Relaxed structures: AlVN2H

One point defect at a time was put into strained AlVN2H: V-on-Al antisite; V vacancy. The perfect cell has 35 atoms. Its lattice was held, and the atoms relaxed.

AlVN2H (P-6m2), under +2% of biaxial strain in the (0001) plane (on the ordered crystal's own axes), spin-polarized, relaxed in PBEsol (VASP):
{"group": "P-6m2", "cell": {"a": 2.967, "c": 5.984}, "sites": [["Al", "1e", "2/3", "1/3", 0], ["H", "1a", 0, 0, 0], ["N", "2i", "2/3", "1/3", 0.3103], ["V", "1b", 0, 0, 0.5]]}

A neutral V-on-Al antisite in AlVN2H (P-6m2), under +2% of biaxial strain in the (0001) plane (on the ordered crystal's own axes), 35-atom cell, spin-polarized, relaxed in PBEsol (VASP):
35
Lattice="0 0 5.9841 7.4163 -2.5691 0 5.933 5.1382 0" pbc="T T T"
N 5.932 3.354 1.833
N 5.882 -1.73 1.862
N 1.512 0.832 1.865
N 4.473 0.836 1.856
N 7.444 0.82 1.855
N 10.379 0.813 1.856
N 8.877 3.403 1.858
V 2.965 -0.033 2.986
V 5.931 -0.021 2.986
V 8.909 -0.032 2.986
V 4.447 2.519 2.986
V 7.429 2.526 2.986
V 10.376 2.541 2.986
V 5.926 5.132 2.986
N 5.882 -1.73 4.11
N 1.512 0.832 4.107
N 4.473 0.836 4.116
N 7.444 0.82 4.117
N 10.379 0.813 4.116
N 5.932 3.354 4.139
N 8.877 3.403 4.114
H 7.406 -2.309 5.978
Al 5.779 -1.834 5.978
H 5.984 -0.093 5.978
H 8.963 -0.007 5.978
H 3.124 0.062 5.978
Al 1.593 0.827 5.978
Al 7.435 0.835 5.978
Al 4.634 0.944 5.978
Al 10.533 0.925 5.978
H 7.152 2.535 5.978
H 4.644 2.633 5.978
H 10.154 2.601 5.978
Al 8.628 3.525 5.978
V 5.931 3.738 5.978

A neutral V vacancy in AlVN2H (P-6m2), under +2% of biaxial strain in the (0001) plane (on the ordered crystal's own axes), 35-atom cell, spin-polarized, relaxed in PBEsol (VASP):
{"group": "P3", "cell": {"a": 7.849, "c": 5.984}, "sites": [["Al", "1c", "2/3", "1/3", 0.9728], ["Al", "3d", 0.0883, 0.6175, 0.0014], ["Al", "3d", 0.2408, 0.0587, 0.0019], ["H", "1b", "1/3", "2/3", 0.9814], ["H", "3d", 0.0573, 0.8217, 0.0236], ["H", "3d", 0.4698, 0.0982, 0.9794], ["N", "1c", "2/3", "1/3", 0.2918], ["N", "1c", "2/3", "1/3", 0.6622], ["N", "3d", 0.0342, 0.6158, 0.7049], ["N", "3d", 0.0493, 0.602, 0.3027], ["N", "3d", 0.2177, 0.0242, 0.6907], ["N", "3d", 0.247, 0.0477, 0.315], ["V", "3d", 0.0351, 0.8, 0.521], ["V", "3d", 0.4826, 0.0947, 0.4728]]}
